Relaxed crystal structures

LuAlC (Cmcm), relaxed in r2SCAN+rVV10:
{"group": "Cmcm", "cell": {"a": 3.329, "b": 11.252, "c": 4.871}, "sites": [["Lu", "4c", 0, 0.176, 0.25], ["Al", "4c", 0, 0.4315, 0.25], ["C", "4c", 0, 0.8256, 0.25]]}

LuGaC (Cmcm), relaxed in r2SCAN+rVV10:
{"group": "Cmcm", "cell": {"a": 3.361, "b": 10.884, "c": 4.867}, "sites": [["Lu", "4c", 0, 0.1737, 0.25], ["Ga", "4c", 0, 0.4372, 0.25], ["C", "4c", 0, 0.8244, 0.25]]}

YIrC (P42/mmc), relaxed in r2SCAN+rVV10:
{"group": "P4_2/mmc", "cell": {"a": 3.824, "c": 6.694}, "sites": [["Y", "2e", 0, 0, 0.25], ["Ir", "2b", 0.5, 0.5, 0], ["C", "2c", 0, 0.5, 0]]}

ThZnC (Cmcm), relaxed in r2SCAN:
{"group": "Cmcm", "cell": {"a": 3.669, "b": 11.275, "c": 5.125}, "sites": [["Th", "4c", 0, 0.1577, 0.25], ["Zn", "4c", 0, 0.4282, 0.25], ["C", "4c", 0, 0.8102, 0.25]]}

CaSiC (Cmcm), relaxed in r2SCAN+rVV10:
{"group": "Cmcm", "cell": {"a": 3.193, "b": 11.207, "c": 5.13}, "sites": [["Ca", "4c", 0, 0.1707, 0.25], ["Si", "4c", 0, 0.4385, 0.25], ["C", "4c", 0, 0.8512, 0.25]]}
